Relaxed structures: P-3m1 SnS2(0001) on F-43m ScPtSb(110)

10 cells of SnS2(0001) on 4 of ScPtSb(110), with [1-100] along [001]; the film is strained by −0.1% and −2.1% in the plane and +1.1% along its normal. The learned potential PET-MAD placed the film on the substrate, for up to three pairs of terminations. DFT then relaxed up to 6 Å on each side of the interface, with the rest of the substrate held and the rest of the film rigid, and the same atoms of each slab alone.

The interface (40 Pt, 80 S, 40 Sb, 40 Sc and 40 Sn atoms), relaxed in r2SCAN+rVV10:
240
Lattice="0 6.3384 0 -17.9278 0 0 0 0 57.6" pbc="T T F"
Sb -15.684 6.236 6.968
Sb -11.202 6.236 6.968
Sb -6.72 6.236 6.968
Sb -2.238 6.236 6.968
Sc -15.684 3.084 7.247
Sc -11.202 3.084 7.247
Sc -6.72 3.084 7.247
Sc -2.238 3.084 7.247
Pt -13.444 1.497 7.33
Pt -8.963 1.497 7.33
Pt -4.481 1.497 7.33
Pt 0.001 1.497 7.33
Sb -13.446 3.183 9.399
Sb -8.964 3.183 9.399
Sb -4.482 3.183 9.399
Sb 0 3.183 9.399
Pt -15.69 4.739 9.397
Pt -11.208 4.739 9.397
Pt -6.726 4.739 9.397
Pt -2.244 4.739 9.397
Sc -13.445 6.318 9.38
Sc -8.963 6.318 9.38
Sc -4.481 6.318 9.38
Sc 0.001 6.318 9.38
Sb -15.687 0 11.632
Sb -11.205 0 11.632
Sb -6.723 0 11.632
Sb -2.241 0 11.632
Pt -13.446 1.585 11.632
Pt -8.964 1.585 11.632
Pt -4.482 1.585 11.632
Pt 0 1.585 11.632
Sc -15.687 3.169 11.632
Sc -11.205 3.169 11.632
Sc -6.723 3.169 11.632
Sc -2.241 3.169 11.632
Sc -13.446 0 13.873
Sc -8.964 0 13.873
Sc -4.482 0 13.873
Sc 0 0 13.873
Sb -13.446 3.169 13.873
Sb -8.964 3.169 13.873
Sb -4.482 3.169 13.873
Sb 0 3.169 13.873
Pt -15.687 4.754 13.873
Pt -11.205 4.754 13.873
Pt -6.723 4.754 13.873
Pt -2.241 4.754 13.873
Sb -15.687 0 16.114
Sb -11.205 0 16.114
Sb -6.723 0 16.114
Sb -2.241 0 16.114
Pt -13.446 1.585 16.114
Pt -8.964 1.585 16.114
Pt -4.482 1.585 16.114
Pt 0 1.585 16.114
Sc -15.687 3.169 16.114
Sc -11.205 3.169 16.114
Sc -6.723 3.169 16.114
Sc -2.241 3.169 16.114
Sc -13.446 0 18.355
Sc -8.964 0 18.355
Sc -4.482 0 18.355
Sc 0 0 18.355
Sb -13.446 3.169 18.355
Sb -8.964 3.169 18.355
Sb -4.482 3.169 18.355
Sb 0 3.169 18.355
Pt -15.687 4.754 18.355
Pt -11.205 4.754 18.355
Pt -6.723 4.754 18.355
Pt -2.241 4.754 18.355
Sb -15.687 0 20.596
Sb -11.205 0 20.596
Sb -6.723 0 20.596
Sb -2.241 0 20.596
Pt -13.446 1.585 20.596
Pt -8.964 1.585 20.596
Pt -4.482 1.585 20.596
Pt 0 1.585 20.596
Sc -15.687 3.169 20.596
Sc -11.205 3.169 20.596
Sc -6.723 3.169 20.596
Sc -2.241 3.169 20.596
Sb -13.43 3.173 22.829
Sb -8.966 3.175 22.832
Sb -4.503 3.171 22.83
Sb -0.002 3.169 22.816
Pt -15.682 4.757 22.805
Pt -11.2 4.777 22.842
Pt -6.733 4.776 22.842
Pt -2.25 4.756 22.804
Sc -0.003 6.329 22.829
Sc -13.442 0.002 22.85
Sc -8.966 0.011 22.868
Sc -4.49 0.001 22.851
Sb -15.705 0.029 25.047
Sb -2.231 0.028 25.046
Pt -0.003 1.573 25.041
Sc -15.679 3.156 25.004
Sc -2.258 3.152 25.001
Sb -11.204 0.047 25.114
Sb -6.733 0.045 25.115
Pt -13.442 1.583 25.078
Pt -8.969 1.601 25.099
Pt -4.497 1.579 25.08
Sc -11.181 3.206 25.09
Sc -6.758 3.204 25.09
Sb -13.479 3.316 27.131
Sb -4.464 3.314 27.13
Sb -0.005 3.288 27.079
Pt -15.691 4.789 27.127
Pt -2.251 4.78 27.119
Sb -8.973 3.364 27.226
Pt -11.255 4.855 27.234
Pt -6.69 4.854 27.238
Sc -13.53 0.092 27.528
Sc -4.409 0.082 27.538
Sc -8.969 0.216 27.591
Sc -0.013 6.306 27.736
S -14.111 1.928 29.249
S -3.868 1.938 29.24
S -0.015 1.992 29.18
S -16.142 5.317 29.433
S -1.821 5.329 29.429
S -12.28 5.255 29.505
S -5.687 5.256 29.506
S -10.667 1.948 29.641
S -7.308 1.945 29.642
S -8.986 5.317 29.874
Sn -12.53 3.118 31.044
Sn -5.444 3.122 31.049
Sn -16.178 3.129 31.11
Sn -1.806 3.123 31.123
Sn -8.988 3.075 31.242
Sn -14.452 0.066 31.313
Sn -3.521 0.07 31.334
Sn -10.795 0.002 31.354
Sn -7.179 0.002 31.356
Sn -0.034 0.092 31.583
S -14.274 4.198 32.523
S -3.712 4.2 32.539
S -10.807 4.152 32.645
S -7.173 4.152 32.648
S -12.563 1.138 32.71
S -5.42 1.143 32.717
S -0.017 4.164 32.67
S -8.99 1.052 32.804
S -16.086 1.057 32.948
S -1.886 1.037 32.983
S -14.372 2.108 35.778
S -10.786 2.108 35.778
S -7.201 2.108 35.778
S -3.615 2.108 35.778
S -0.029 2.108 35.778
S -16.165 5.277 35.778
S -12.579 5.277 35.778
S -8.993 5.277 35.778
S -5.408 5.277 35.778
S -1.822 5.277 35.778
Sn -16.165 3.164 37.258
Sn -12.579 3.164 37.258
Sn -8.993 3.164 37.258
Sn -5.408 3.164 37.258
Sn -1.822 3.164 37.258
Sn -14.372 6.333 37.258
Sn -10.786 6.333 37.258
Sn -7.201 6.333 37.258
Sn -3.615 6.333 37.258
Sn -0.029 6.333 37.258
S -16.165 1.051 38.738
S -12.579 1.051 38.738
S -8.993 1.051 38.738
S -5.408 1.051 38.738
S -1.822 1.051 38.738
S -14.372 4.221 38.738
S -10.786 4.221 38.738
S -7.201 4.221 38.738
S -3.615 4.221 38.738
S -0.029 4.221 38.738
S -14.372 2.108 41.771
S -10.786 2.108 41.771
S -7.201 2.108 41.771
S -3.615 2.108 41.771
S -0.029 2.108 41.771
S -16.165 5.277 41.771
S -12.579 5.277 41.771
S -8.993 5.277 41.771
S -5.408 5.277 41.771
S -1.822 5.277 41.771
Sn -16.165 3.164 43.251
Sn -12.579 3.164 43.251
Sn -8.993 3.164 43.251
Sn -5.408 3.164 43.251
Sn -1.822 3.164 43.251
Sn -14.372 6.333 43.251
Sn -10.786 6.333 43.251
Sn -7.201 6.333 43.251
Sn -3.615 6.333 43.251
Sn -0.029 6.333 43.251
S -16.165 1.051 44.731
S -12.579 1.051 44.731
S -8.993 1.051 44.731
S -5.408 1.051 44.731
S -1.822 1.051 44.731
S -14.372 4.221 44.731
S -10.786 4.221 44.731
S -7.201 4.221 44.731
S -3.615 4.221 44.731
S -0.029 4.221 44.731
S -14.37 2.13 47.753
S -10.784 2.13 47.753
S -7.199 2.13 47.753
S -3.613 2.13 47.753
S -0.027 2.13 47.753
S -16.163 5.299 47.753
S -12.577 5.299 47.753
S -8.991 5.299 47.753
S -5.406 5.299 47.753
S -1.82 5.299 47.753
Sn -14.367 0.018 49.231
Sn -10.782 0.018 49.231
Sn -7.196 0.018 49.231
Sn -3.611 0.018 49.231
Sn -0.025 0.018 49.231
Sn -16.16 3.188 49.231
Sn -12.574 3.188 49.231
Sn -8.989 3.188 49.231
Sn -5.403 3.188 49.231
Sn -1.818 3.188 49.231
S -16.16 1.075 50.711
S -12.574 1.075 50.711
S -8.989 1.075 50.711
S -5.403 1.075 50.711
S -1.817 1.075 50.711
S -14.367 4.244 50.711
S -10.781 4.244 50.711
S -7.196 4.244 50.711
S -3.61 4.244 50.711
S -0.025 4.244 50.711

The strained slab of P-3m1 SnS2(0001) alone (80 S and 40 Sn atoms), relaxed in r2SCAN+rVV10:
120
Lattice="0 6.3384 0 -17.9278 0 0 0 0 34.56" pbc="T T F"
S -14.384 2.145 6.829
S -10.799 2.145 6.829
S -7.213 2.145 6.829
S -3.628 2.145 6.829
S -0.042 2.145 6.829
S -16.177 5.314 6.829
S -12.591 5.314 6.829
S -9.006 5.314 6.829
S -5.42 5.314 6.829
S -1.835 5.314 6.829
Sn -14.382 0.035 8.309
Sn -10.797 0.035 8.309
Sn -7.211 0.035 8.309
Sn -3.626 0.035 8.309
Sn -0.04 0.035 8.309
Sn -16.175 3.204 8.309
Sn -12.589 3.204 8.309
Sn -9.004 3.204 8.309
Sn -5.418 3.204 8.309
Sn -1.833 3.204 8.309
S -16.176 1.09 9.788
S -12.591 1.09 9.788
S -9.005 1.09 9.788
S -5.42 1.09 9.788
S -1.834 1.09 9.788
S -14.383 4.259 9.788
S -10.798 4.259 9.788
S -7.212 4.259 9.788
S -3.627 4.259 9.788
S -0.041 4.259 9.788
S -14.385 2.166 12.799
S -10.799 2.166 12.799
S -7.214 2.166 12.799
S -3.628 2.166 12.799
S -0.043 2.166 12.799
S -16.178 5.335 12.799
S -12.592 5.335 12.799
S -9.007 5.335 12.799
S -5.421 5.335 12.799
S -1.835 5.335 12.799
Sn -14.385 0.053 14.278
Sn -10.799 0.053 14.278
Sn -7.214 0.053 14.278
Sn -3.628 0.053 14.278
Sn -0.043 0.053 14.278
Sn -16.178 3.223 14.278
Sn -12.592 3.223 14.278
Sn -9.007 3.223 14.278
Sn -5.421 3.223 14.278
Sn -1.835 3.223 14.278
S -16.178 1.11 15.758
S -12.592 1.11 15.758
S -9.007 1.11 15.758
S -5.421 1.11 15.758
S -1.835 1.11 15.758
S -14.385 4.279 15.758
S -10.799 4.279 15.758
S -7.214 4.279 15.758
S -3.628 4.279 15.758
S -0.043 4.279 15.758
S -14.385 2.166 18.792
S -10.799 2.166 18.792
S -7.214 2.166 18.792
S -3.628 2.166 18.792
S -0.043 2.166 18.792
S -16.178 5.335 18.792
S -12.592 5.335 18.792
S -9.007 5.335 18.792
S -5.421 5.335 18.792
S -1.835 5.335 18.792
Sn -14.385 0.053 20.272
Sn -10.799 0.053 20.272
Sn -7.214 0.053 20.272
Sn -3.628 0.053 20.272
Sn -0.043 0.053 20.272
Sn -16.178 3.223 20.272
Sn -12.592 3.223 20.272
Sn -9.007 3.223 20.272
Sn -5.421 3.223 20.272
Sn -1.835 3.223 20.272
S -16.178 1.11 21.752
S -12.592 1.11 21.752
S -9.007 1.11 21.752
S -5.421 1.11 21.752
S -1.835 1.11 21.752
S -14.385 4.279 21.752
S -10.799 4.279 21.752
S -7.214 4.279 21.752
S -3.628 4.279 21.752
S -0.043 4.279 21.752
S -14.383 2.188 24.774
S -10.797 2.188 24.774
S -7.212 2.188 24.774
S -3.626 2.188 24.774
S -0.041 2.188 24.774
S -16.176 5.357 24.774
S -12.59 5.357 24.774
S -9.005 5.357 24.774
S -5.419 5.357 24.774
S -1.833 5.357 24.774
Sn -14.38 0.077 26.252
Sn -10.795 0.077 26.252
Sn -7.209 0.077 26.252
Sn -3.624 0.077 26.252
Sn -0.038 0.077 26.252
Sn -16.173 3.246 26.252
Sn -12.588 3.246 26.252
Sn -9.002 3.246 26.252
Sn -5.417 3.246 26.252
Sn -1.831 3.246 26.252
S -16.173 1.133 27.731
S -12.588 1.133 27.731
S -9.002 1.133 27.731
S -5.416 1.133 27.731
S -1.831 1.133 27.731
S -14.38 4.303 27.731
S -10.795 4.303 27.731
S -7.209 4.303 27.731
S -3.624 4.303 27.731
S -0.038 4.303 27.731
